Relaxed crystal structures

Bi2TeI (R-3m), relaxed in optB86b-vdW:
{"group": "R-3m", "cell": {"a": 4.401, "c": 53.899}, "sites": [["Bi", "6c", 0, 0, 0.6823], ["I", "6c", 0, 0, 0.0698], ["Bi", "6c", 0, 0, 0.4419], ["Te", "6c", 0, 0, 0.807]]}

Bi2TeBr (R-3m), relaxed in optB86b-vdW:
{"group": "R-3m", "cell": {"a": 4.385, "c": 50.581}, "sites": [["Bi", "6c", 0, 0, 0.6834], ["Te", "6c", 0, 0, 0.0693], ["Bi", "6c", 0, 0, 0.437], ["Br", "6c", 0, 0, 0.8053]]}

BiAlTe (R-3m), relaxed in optB86b-vdW:
{"group": "R-3m", "cell": {"a": 4.252, "c": 38.415}, "sites": [["Bi", "6c", 0, 0, 0.6892], ["Te", "6c", 0, 0, 0.1021], ["Al", "6c", 0, 0, 0.4668]]}

Ca4Bi2Te3I2 (P-3m1), relaxed in optB86b-vdW:
{"group": "P-3m1", "cell": {"a": 4.433, "c": 22.942}, "sites": [["Bi", "2d", "1/3", "2/3", 0.0366], ["I", "2d", "1/3", "2/3", 0.8189], ["Ca", "2c", 0, 0, 0.2589], ["Te", "2d", "1/3", "2/3", 0.3395], ["Ca", "2d", "1/3", "2/3", 0.5802], ["Te", "1b", 0, 0, 0.5]]}

Ca4Bi2Te3Br2 (P-3m1), relaxed in optB86b-vdW:
{"group": "P-3m1", "cell": {"a": 4.393, "c": 22.176}, "sites": [["Bi", "2d", "1/3", "2/3", 0.0381], ["Br", "2d", "1/3", "2/3", 0.8176], ["Ca", "2c", 0, 0, 0.2482], ["Te", "2d", "1/3", "2/3", 0.3328], ["Ca", "2d", "1/3", "2/3", 0.5836], ["Te", "1b", 0, 0, 0.5]]}

Bi2Mg4Te3I2 (P-3m1), relaxed in optB86b-vdW:
{"group": "P-3m1", "cell": {"a": 4.218, "c": 22.163}, "sites": [["Bi", "2d", "1/3", "2/3", 0.04], ["I", "2c", 0, 0, 0.1931], ["Mg", "2d", "1/3", "2/3", 0.7317], ["Te", "2d", "1/3", "2/3", 0.3455], ["Mg", "2d", "1/3", "2/3", 0.5769], ["Te", "1b", 0, 0, 0.5]]}

Ca4Bi2Te3Br2 (R-3m), relaxed in optB86b-vdW:
{"group": "R-3m", "cell": {"a": 4.403, "c": 65.664}, "sites": [["Bi", "6c", 0, 0, 0.6795], ["Br", "6c", 0, 0, 0.0596], ["Ca", "6c", 0, 0, 0.4151], ["Te", "6c", 0, 0, 0.777], ["Ca", "6c", 0, 0, 0.1385], ["Te", "3b", 0, 0, 0.5]]}

Ca4Bi2Te3Cl2 (P-3m1), relaxed in optB86b-vdW:
{"group": "P-3m1", "cell": {"a": 4.363, "c": 21.589}, "sites": [["Bi", "2d", "1/3", "2/3", 0.0394], ["Cl", "2d", "1/3", "2/3", 0.8171], ["Ca", "2c", 0, 0, 0.2395], ["Te", "2d", "1/3", "2/3", 0.3273], ["Ca", "2d", "1/3", "2/3", 0.5864], ["Te", "1b", 0, 0, 0.5]]}

Sr4Bi2Te3I2 (R-3m), relaxed in optB86b-vdW:
{"group": "R-3m", "cell": {"a": 4.634, "c": 69.368}, "sites": [["Bi", "6c", 0, 0, 0.6781], ["I", "6c", 0, 0, 0.0555], ["Sr", "6c", 0, 0, 0.4158], ["Te", "6c", 0, 0, 0.7772], ["Sr", "6c", 0, 0, 0.1386], ["Te", "3b", 0, 0, 0.5]]}

Ca4Bi2Te3Br2 (P-3m1), relaxed in r2SCAN+rVV10:
{"group": "P-3m1", "cell": {"a": 4.401, "c": 22.241}, "sites": [["Bi", "2d", "1/3", "2/3", 0.0375], ["Br", "2d", "1/3", "2/3", 0.8173], ["Ca", "2c", 0, 0, 0.248], ["Te", "2d", "1/3", "2/3", 0.3325], ["Ca", "2d", "1/3", "2/3", 0.5837], ["Te", "1b", 0, 0, 0.5]]}
